Relaxed crystal structures

FeCo5Ge4 (Cm), relaxed in PBE:
{"group": "Cm", "cell": {"a": 8.547, "b": 5.07, "c": 6.659, "beta": 114.63}, "sites": [["Fe", "2a", 0.606, 0, 0.83], ["Co", "2a", 0.3991, 0, 0.1754], ["Co", "4b", 0.355, 0.249, 0.8146], ["Co", "4b", 0.6474, 0.2475, 0.1809], ["Ge", "2a", 0.1164, 0, 0.8479], ["Ge", "2a", 0.8945, 0, 0.1596], ["Ge", "2a", 0.3333, 0, 0.4928], ["Ge", "2a", 0.67, 0, 0.4972]]}
